Relaxed surfaces of Ni40CuIrTe32 (Pm)

Miller indices refer to the conventional cell with roughly a = 15.0 Å, b = 7.5 Å, c = 12.4 Å, beta = 89.5°. A slab's termination, or an adsorbate's site, needn't be the most stable one. Unless it was free, the lattice is the bulk crystal's, which may come from another functional.

A (001) slab (1 Cu, 1 Ir, 40 Ni and 32 Te atoms, net moment 0.6 μB), relaxed in r2SCAN with the first 24 atoms held:
74
Lattice="7.5125 0 0 0 14.9849 0 0 0 24.1643" pbc="T T F"
Ni 0 12.178 10.735
Ir 3.756 12.155 10.735
Te 1.876 2.795 10.776
Te 5.637 2.795 10.776
Ni 0 4.68 10.797
Ni 3.756 4.678 10.804
Te 1.878 6.525 10.774
Te 5.635 6.525 10.774
Te 1.855 10.273 10.776
Te 5.658 10.273 10.776
Te 1.852 14.038 10.761
Te 5.66 14.038 10.761
Te 3.756 0.721 13.393
Te 0 0.756 13.413
Ni 1.879 2.596 13.384
Ni 5.634 2.596 13.384
Te 0 4.473 13.401
Te 3.756 4.478 13.412
Te 0 8.207 13.438
Te 3.756 8.26 13.405
Ni 1.841 10.067 13.392
Ni 5.672 10.067 13.392
Te 3.756 11.944 13.402
Te 0 11.965 13.385
Te 3.756 12.163 7.141
Te 0 12.14 7.218
Te 0 4.653 7.275
Te 3.756 4.654 7.277
Te 0 0.937 7.408
Te 3.756 0.961 7.389
Te 0 8.416 7.419
Te 3.756 8.387 7.388
Ni 1.897 12.184 8.831
Ni 5.615 12.184 8.831
Ni 1.877 4.677 8.94
Ni 5.636 4.677 8.94
Ni 3.756 10.343 8.868
Ni 0 13.985 8.943
Ni 3.756 13.988 8.877
Ni 0 2.833 9.014
Ni 3.756 2.839 9.017
Ni 0 6.497 8.993
Ni 3.756 6.494 8.996
Ni 0 10.339 8.984
Ni 1.882 0.917 9.059
Ni 5.631 0.917 9.059
Ni 1.884 8.408 9.07
Ni 5.629 8.408 9.07
Ni 0 6.372 15.134
Ni 3.756 6.375 15.088
Ni 1.85 11.945 15.116
Ni 5.663 11.945 15.116
Ni 0 13.861 15.103
Ni 3.756 13.859 15.054
Ni 1.891 0.759 15.196
Ni 5.621 0.759 15.196
Ni 3.756 2.591 15.243
Ni 1.9 4.437 15.174
Ni 5.612 4.437 15.174
Ni 1.861 8.284 15.229
Ni 5.652 8.284 15.229
Ni 3.756 10.04 15.212
Ni 0 2.536 15.259
Ni 0 10.102 15.292
Ni 3.756 12.009 16.72
Cu 0 4.504 16.775
Te 1.932 6.38 16.82
Te 5.581 6.38 16.82
Te 1.88 13.827 16.805
Te 5.633 13.827 16.805
Te 1.907 2.574 16.956
Te 5.605 2.574 16.956
Te 1.901 10.152 16.963
Te 5.611 10.152 16.963

A (001) slab (1 Cu, 1 Ir, 40 Ni and 32 Te atoms, net moment 0.5 μB), relaxed in r2SCAN with the first 36 atoms held:
74
Lattice="7.5125 0 0 0 14.9849 0 0 0 24.1643" pbc="T T F"
Te 3.756 12.163 5.891
Te 0 4.653 6.025
Te 3.756 4.654 6.027
Te 0 12.14 5.968
Te 3.756 0.961 6.139
Te 3.756 8.387 6.138
Te 0 0.937 6.158
Te 0 8.416 6.169
Ni 3.756 10.343 7.618
Ni 1.897 12.184 7.581
Ni 5.615 12.184 7.581
Ni 3.756 13.988 7.627
Ni 1.877 4.677 7.69
Ni 5.636 4.677 7.69
Ni 0 6.497 7.743
Ni 3.756 6.494 7.746
Ni 0 10.339 7.734
Ni 0 13.985 7.693
Ni 1.882 0.917 7.809
Ni 5.631 0.917 7.809
Ni 0 2.833 7.764
Ni 3.756 2.839 7.767
Ni 1.884 8.408 7.82
Ni 5.629 8.408 7.82
Te 1.876 2.795 9.526
Te 5.637 2.795 9.526
Ni 0 4.68 9.547
Te 1.878 6.525 9.524
Te 5.635 6.525 9.524
Te 1.855 10.273 9.526
Te 5.658 10.273 9.526
Ni 0 12.178 9.485
Ir 3.756 12.155 9.485
Te 1.852 14.038 9.511
Te 5.66 14.038 9.511
Ni 3.756 4.678 9.554
Te 3.756 0.759 12.13
Ni 1.871 2.6 12.144
Ni 5.641 2.6 12.144
Ni 1.844 10.06 12.15
Ni 5.669 10.06 12.15
Te 3.756 11.949 12.14
Te 0 11.977 12.134
Te 0 0.744 12.169
Te 0 4.48 12.15
Te 3.756 4.492 12.166
Te 0 8.242 12.184
Te 3.756 8.24 12.165
Ni 3.756 13.875 13.784
Ni 1.894 0.767 13.946
Ni 5.619 0.767 13.946
Ni 1.899 4.447 13.925
Ni 5.613 4.447 13.925
Ni 0 6.387 13.876
Ni 3.756 6.376 13.854
Ni 1.853 11.954 13.857
Ni 5.66 11.954 13.857
Ni 0 13.864 13.861
Ni 0 2.54 14.011
Ni 3.756 2.606 13.997
Ni 1.859 8.29 13.986
Ni 5.653 8.29 13.986
Ni 3.756 10.044 13.957
Ni 0 10.117 14.045
Cu 0 4.513 15.524
Ni 3.756 12.022 15.459
Te 1.925 6.388 15.576
Te 5.587 6.388 15.576
Te 1.886 13.836 15.551
Te 5.626 13.836 15.551
Te 1.906 2.581 15.707
Te 5.607 2.581 15.707
Te 1.904 10.164 15.711
Te 5.608 10.164 15.711

A (001) slab with H added as an adsorbate (1 Cu, 1 H, 1 Ir, 40 Ni and 32 Te atoms, net moment 0.7 μB), relaxed in r2SCAN with the first 36 atoms held:
75
Lattice="7.5125 0 0 0 14.9849 0 0 0 24.1643" pbc="T T F"
Te 3.756 12.163 5.891
Te 0 4.653 6.025
Te 3.756 4.654 6.027
Te 0 12.14 5.968
Te 3.756 0.961 6.139
Te 3.756 8.387 6.138
Te 0 0.937 6.158
Te 0 8.416 6.169
Ni 3.756 10.343 7.618
Ni 1.897 12.184 7.581
Ni 5.615 12.184 7.581
Ni 3.756 13.988 7.627
Ni 1.877 4.677 7.69
Ni 5.636 4.677 7.69
Ni 0 6.497 7.743
Ni 3.756 6.494 7.746
Ni 0 10.339 7.734
Ni 0 13.985 7.693
Ni 1.882 0.917 7.809
Ni 5.631 0.917 7.809
Ni 0 2.833 7.764
Ni 3.756 2.839 7.767
Ni 1.884 8.408 7.82
Ni 5.629 8.408 7.82
Te 1.876 2.795 9.526
Te 5.637 2.795 9.526
Ni 0 4.68 9.547
Te 1.878 6.525 9.524
Te 5.635 6.525 9.524
Te 1.855 10.273 9.526
Te 5.658 10.273 9.526
Ni 0 12.178 9.485
Ir 3.756 12.155 9.485
Te 1.852 14.038 9.511
Te 5.66 14.038 9.511
Ni 3.756 4.678 9.554
Te 3.756 0.754 12.141
Ni 1.872 2.609 12.143
Ni 5.642 2.609 12.143
Ni 1.85 10.062 12.15
Te 0 11.977 12.136
Te 0 0.753 12.163
Te 0 4.482 12.15
Te 3.756 4.494 12.167
Te 0 8.239 12.174
Te 3.756 8.244 12.161
Ni 5.662 10.062 12.15
Te 3.756 11.948 12.157
Ni 0 13.868 13.842
Ni 3.756 13.858 13.805
Ni 1.891 0.77 13.936
Ni 5.621 0.77 13.937
Ni 1.9 4.45 13.927
Ni 5.613 4.45 13.927
Ni 0 6.388 13.874
Ni 3.757 6.38 13.856
Ni 1.866 11.954 13.872
Ni 5.646 11.954 13.872
Ni 0 2.543 14.01
Ni 3.756 2.608 13.995
Ni 1.862 8.277 13.969
Ni 5.649 8.277 13.969
Ni 0 10.111 14.004
Ni 3.756 10.059 13.97
Cu 0 4.514 15.527
Te 1.878 13.841 15.544
Te 5.634 13.841 15.544
Te 1.924 6.389 15.579
Te 5.589 6.389 15.579
Ni 3.756 12.026 15.638
Te 1.906 2.582 15.704
Te 5.606 2.582 15.704
Te 1.89 10.153 15.693
Te 5.621 10.153 15.692
H 3.756 12.033 17.108

A (001) slab with H added as an adsorbate (1 Cu, 1 H, 1 Ir, 40 Ni and 32 Te atoms, net moment 2.2 μB), relaxed in r2SCAN with the first 36 atoms held:
75
Lattice="7.5125 0 0 0 14.9849 0 0 0 24.1643" pbc="T T F"
Te 3.756 12.163 5.891
Te 0 4.653 6.025
Te 3.756 4.654 6.027
Te 0 12.14 5.968
Te 3.756 0.961 6.139
Te 3.756 8.387 6.138
Te 0 0.937 6.158
Te 0 8.416 6.169
Ni 3.756 10.343 7.618
Ni 1.897 12.184 7.581
Ni 5.615 12.184 7.581
Ni 3.756 13.988 7.627
Ni 1.877 4.677 7.69
Ni 5.636 4.677 7.69
Ni 0 6.497 7.743
Ni 3.756 6.494 7.746
Ni 0 10.339 7.734
Ni 0 13.985 7.693
Ni 1.882 0.917 7.809
Ni 5.631 0.917 7.809
Ni 0 2.833 7.764
Ni 3.756 2.839 7.767
Ni 1.884 8.408 7.82
Ni 5.629 8.408 7.82
Te 1.876 2.795 9.526
Te 5.637 2.795 9.526
Ni 0 4.68 9.547
Te 1.878 6.525 9.524
Te 5.635 6.525 9.524
Te 1.855 10.273 9.526
Te 5.658 10.273 9.526
Ni 0 12.178 9.485
Ir 3.756 12.155 9.485
Te 1.852 14.038 9.511
Te 5.66 14.038 9.511
Ni 3.756 4.678 9.554
Te 0 8.21 12.05
Te 3.756 0.764 12.109
Ni 1.872 2.596 12.135
Ni 5.641 2.596 12.135
Te 0 4.461 12.135
Te 0 11.974 12.137
Te 0 0.752 12.156
Te 3.756 4.51 12.177
Te 3.756 8.268 12.223
Ni 1.818 10.026 12.174
Ni 5.695 10.026 12.174
Te 3.756 11.934 12.161
Ni 0 6.367 13.805
Ni 1.842 11.985 13.844
Ni 5.67 11.985 13.844
Ni 3.756 13.896 13.767
Ni 1.899 0.778 13.934
Ni 5.613 0.778 13.934
Ni 1.885 4.431 13.908
Ni 5.627 4.431 13.908
Ni 3.756 6.401 13.851
Ni 0 13.893 13.852
Ni 0 2.528 14.012
Ni 3.756 2.605 13.985
Ni 3.756 10.023 13.983
Ni 1.66 8.333 14.076
Ni 5.852 8.333 14.076
Ni 0 10.2 14.175
H 0 8.647 14.603
Ni 3.756 12.071 15.439
Cu 0 4.533 15.507
Te 1.882 13.862 15.538
Te 5.63 13.862 15.538
Te 1.94 6.367 15.554
Te 5.572 6.367 15.554
Te 1.906 2.589 15.692
Te 5.607 2.589 15.692
Te 1.965 10.244 15.762
Te 5.547 10.244 15.762

A (001) slab with H added as an adsorbate (1 Cu, 1 H, 1 Ir, 40 Ni and 32 Te atoms, net moment 0.5 μB), relaxed in r2SCAN with the first 38 atoms held:
75
Lattice="7.5125 0 0 0 14.9849 0 0 0 24.1643" pbc="T T F"
Te 1.907 2.574 5.958
Te 5.605 2.574 5.958
Te 1.901 10.152 5.951
Te 5.611 10.152 5.951
Cu 0 4.504 6.14
Te 1.932 6.38 6.094
Te 5.581 6.38 6.094
Te 1.88 13.827 6.11
Te 5.633 13.827 6.11
Ni 3.756 12.009 6.194
Ni 0 10.102 7.622
Ni 1.891 0.759 7.719
Ni 5.621 0.759 7.719
Ni 0 2.536 7.656
Ni 3.756 2.591 7.672
Ni 1.9 4.437 7.741
Ni 5.612 4.437 7.741
Ni 1.861 8.284 7.685
Ni 5.652 8.284 7.685
Ni 3.756 10.04 7.702
Ni 0 6.372 7.781
Ni 3.756 6.375 7.827
Ni 1.85 11.945 7.798
Ni 5.663 11.945 7.798
Ni 0 13.861 7.811
Ni 3.756 13.859 7.861
Te 3.756 0.721 9.522
Te 0 0.756 9.502
Ni 1.879 2.596 9.531
Ni 5.634 2.596 9.531
Te 0 4.473 9.513
Te 3.756 4.478 9.502
Te 0 8.207 9.476
Te 3.756 8.26 9.509
Ni 1.841 10.067 9.522
Ni 5.672 10.067 9.522
Te 3.756 11.944 9.512
Te 0 11.965 9.529
Te 1.883 2.784 12.137
Te 5.643 2.787 12.134
Ni 0.002 4.67 12.121
Ni 3.766 4.673 12.121
Te 1.886 6.524 12.135
Te 5.64 6.534 12.143
Te 1.835 10.252 12.084
Te 5.658 10.266 12.166
Ni 0 12.141 12.214
Ir 3.735 12.104 12.229
Te 1.85 14.007 12.168
Te 5.667 14.013 12.156
Ni 5.64 0.908 13.846
Ni 1.909 8.415 13.849
Ni 1.897 0.909 13.86
Ni 0.01 2.83 13.896
Ni 3.762 2.836 13.891
Ni 0.012 6.489 13.909
Ni 3.758 6.484 13.915
Ni 5.613 8.421 13.868
Ni 1.885 4.67 13.97
Ni 5.643 4.672 13.971
Ni 0.03 10.358 13.987
Ni 0.03 13.962 13.983
Ni 3.766 13.998 14.027
Ni 5.628 12.181 14.083
Ni 3.69 10.371 14.222
Ni 1.924 12.161 14.249
H 2.224 10.685 14.739
Te 0.006 0.936 15.497
Te 3.774 0.975 15.522
Te 0.003 8.391 15.495
Te 3.764 4.641 15.632
Te 0.008 4.65 15.63
Te 3.775 8.326 15.569
Te 7.465 12.175 15.755
Te 3.885 12.3 15.854

A (001) slab with S added as an adsorbate (1 Cu, 1 Ir, 40 Ni, 1 S and 32 Te atoms, net moment 1.7 μB), relaxed in r2SCAN with the first 36 atoms held:
75
Lattice="7.5125 0 0 0 14.9849 0 0 0 24.1643" pbc="T T F"
Te 3.756 12.163 5.891
Te 0 4.653 6.025
Te 3.756 4.654 6.027
Te 0 12.14 5.968
Te 3.756 0.961 6.139
Te 3.756 8.387 6.138
Te 0 0.937 6.158
Te 0 8.416 6.169
Ni 3.756 10.343 7.618
Ni 1.897 12.184 7.581
Ni 5.615 12.184 7.581
Ni 3.756 13.988 7.627
Ni 1.877 4.677 7.69
Ni 5.636 4.677 7.69
Ni 0 6.497 7.743
Ni 3.756 6.494 7.746
Ni 0 10.339 7.734
Ni 0 13.985 7.693
Ni 1.882 0.917 7.809
Ni 5.631 0.917 7.809
Ni 0 2.833 7.764
Ni 3.756 2.839 7.767
Ni 1.884 8.408 7.82
Ni 5.629 8.408 7.82
Te 1.876 2.795 9.526
Te 5.637 2.795 9.526
Ni 0 4.68 9.547
Te 1.878 6.525 9.524
Te 5.635 6.525 9.524
Te 1.855 10.273 9.526
Te 5.658 10.273 9.526
Ni 0 12.178 9.485
Ir 3.756 12.155 9.485
Te 1.852 14.038 9.511
Te 5.66 14.038 9.511
Ni 3.756 4.678 9.554
Te 3.728 0.751 12.145
Ni 1.851 2.619 12.137
Ni 5.622 2.623 12.133
Te 7.5 4.488 12.147
Ni 1.878 10.088 12.142
Te 7.49 0.761 12.16
Te 3.741 4.498 12.16
Te 0.005 8.251 12.186
Te 3.743 8.266 12.161
Ni 5.634 10.099 12.17
Te 3.757 11.943 12.168
Te 7.489 11.977 12.158
Ni 3.736 6.379 13.85
Ni 3.72 13.861 13.813
Ni 7.456 13.872 13.836
Ni 1.863 0.788 13.931
Ni 5.593 0.795 13.914
Ni 5.596 4.439 13.923
Ni 1.888 4.455 13.925
Ni 0.005 6.386 13.878
Ni 5.642 8.197 13.884
Ni 1.848 11.976 13.878
Ni 3.735 2.616 13.993
Ni 7.493 2.553 14.007
Ni 1.877 8.28 13.974
Ni 0.011 10.106 13.966
Ni 3.79 10.061 14.044
Ni 5.614 11.916 13.974
Cu 7.502 4.513 15.526
Te 1.813 13.871 15.528
Te 5.599 13.898 15.536
Te 1.919 6.386 15.586
Te 5.578 6.361 15.568
Te 1.887 2.59 15.703
Te 5.587 2.58 15.701
Te 5.655 10.053 15.7
Te 1.861 10.159 15.674
Ni 3.653 12.129 15.685
S 4.554 11.351 17.51

A (001) slab with S added as an adsorbate (1 Cu, 1 Ir, 40 Ni, 1 S and 32 Te atoms, net moment 2.1 μB), relaxed in r2SCAN with the first 36 atoms held:
75
Lattice="7.5125 0 0 0 14.9849 0 0 0 24.1643" pbc="T T F"
Te 3.756 12.163 5.891
Te 0 4.653 6.025
Te 3.756 4.654 6.027
Te 0 12.14 5.968
Te 3.756 0.961 6.139
Te 3.756 8.387 6.138
Te 0 0.937 6.158
Te 0 8.416 6.169
Ni 3.756 10.343 7.618
Ni 1.897 12.184 7.581
Ni 5.615 12.184 7.581
Ni 3.756 13.988 7.627
Ni 1.877 4.677 7.69
Ni 5.636 4.677 7.69
Ni 0 6.497 7.743
Ni 3.756 6.494 7.746
Ni 0 10.339 7.734
Ni 0 13.985 7.693
Ni 1.882 0.917 7.809
Ni 5.631 0.917 7.809
Ni 0 2.833 7.764
Ni 3.756 2.839 7.767
Ni 1.884 8.408 7.82
Ni 5.629 8.408 7.82
Te 1.876 2.795 9.526
Te 5.637 2.795 9.526
Ni 0 4.68 9.547
Te 1.878 6.525 9.524
Te 5.635 6.525 9.524
Te 1.855 10.273 9.526
Te 5.658 10.273 9.526
Ni 0 12.178 9.485
Ir 3.756 12.155 9.485
Te 1.852 14.038 9.511
Te 5.66 14.038 9.511
Ni 3.756 4.678 9.554
Ni 1.871 2.613 12.136
Ni 5.642 2.613 12.136
Te 0 4.484 12.148
Ni 1.893 10.079 12.142
Ni 5.62 10.079 12.142
Te 0 11.974 12.142
Te 3.756 0.738 12.154
Te 0 0.761 12.157
Te 3.756 4.489 12.159
Te 0 8.233 12.187
Te 3.756 8.255 12.158
Te 3.756 11.926 12.172
Ni 3.756 6.373 13.841
Ni 3.756 13.841 13.818
Ni 0 13.861 13.824
Ni 1.889 0.786 13.927
Ni 5.624 0.786 13.927
Ni 1.902 4.448 13.924
Ni 5.611 4.448 13.924
Ni 0 6.384 13.882
Ni 0 10.088 13.914
Ni 1.839 11.918 13.932
Ni 5.673 11.918 13.932
Ni 0 2.551 14.008
Ni 3.756 2.612 13.994
Ni 1.873 8.263 13.955
Ni 5.639 8.263 13.955
Ni 3.756 10.071 14.049
Cu 0 4.517 15.526
Te 1.858 13.874 15.525
Te 5.654 13.874 15.525
Te 1.932 6.38 15.575
Te 5.58 6.38 15.575
Te 1.905 2.585 15.702
Te 5.607 2.585 15.702
Te 1.85 10.1 15.703
Te 5.662 10.1 15.703
Ni 3.756 12.144 15.679
S 3.756 11.11 17.54

A (001) slab with S added as an adsorbate (1 Cu, 1 Ir, 40 Ni, 1 S and 32 Te atoms, net moment 4 μB), relaxed in r2SCAN with the first 38 atoms held:
75
Lattice="7.5125 0 0 0 14.9849 0 0 0 24.1643" pbc="T T F"
Te 1.907 2.574 5.958
Te 5.605 2.574 5.958
Te 1.901 10.152 5.951
Te 5.611 10.152 5.951
Cu 0 4.504 6.14
Te 1.932 6.38 6.094
Te 5.581 6.38 6.094
Te 1.88 13.827 6.11
Te 5.633 13.827 6.11
Ni 3.756 12.009 6.194
Ni 0 10.102 7.622
Ni 1.891 0.759 7.719
Ni 5.621 0.759 7.719
Ni 0 2.536 7.656
Ni 3.756 2.591 7.672
Ni 1.9 4.437 7.741
Ni 5.612 4.437 7.741
Ni 1.861 8.284 7.685
Ni 5.652 8.284 7.685
Ni 3.756 10.04 7.702
Ni 0 6.372 7.781
Ni 3.756 6.375 7.827
Ni 1.85 11.945 7.798
Ni 5.663 11.945 7.798
Ni 0 13.861 7.811
Ni 3.756 13.859 7.861
Te 3.756 0.721 9.522
Te 0 0.756 9.502
Ni 1.879 2.596 9.531
Ni 5.634 2.596 9.531
Te 0 4.473 9.513
Te 3.756 4.478 9.502
Te 0 8.207 9.476
Te 3.756 8.26 9.509
Ni 1.841 10.067 9.522
Ni 5.672 10.067 9.522
Te 3.756 11.944 9.512
Te 0 11.965 9.529
Te 1.88 2.788 12.113
Te 5.637 2.786 12.113
Ni 0.015 4.659 12.1
Ni 3.754 4.665 12.101
Te 5.649 6.48 12.119
Te 1.82 10.255 12.07
Te 1.9 6.581 12.221
Te 5.671 10.268 12.214
Ni 0.005 12.093 12.219
Te 1.849 13.986 12.181
Te 5.652 14.003 12.174
Ir 3.712 12.072 12.268
Ni 5.622 0.948 13.829
Ni 5.674 8.36 13.77
Ni 1.882 0.951 13.85
Ni 0.008 2.822 13.864
Ni 3.752 2.833 13.862
Ni 0.019 6.403 13.9
Ni 3.772 6.411 13.91
Ni 0.035 14.04 13.913
Ni 1.884 4.63 13.978
Ni 5.643 4.61 13.972
Ni 5.659 12.162 14.021
Ni 3.739 14.054 13.982
Ni 1.952 8.515 14.078
Ni 0.109 10.359 14.219
Ni 3.826 10.357 14.381
Ni 1.961 12.201 14.402
S 1.931 10.27 15.423
Te 3.762 0.991 15.502
Te 7.5 0.954 15.478
Te 0.009 4.593 15.635
Te 3.763 4.596 15.634
Te 4.027 8.167 15.592
Te 7.358 8.188 15.552
Te 7.366 12.423 15.776
Te 4.024 12.451 15.858
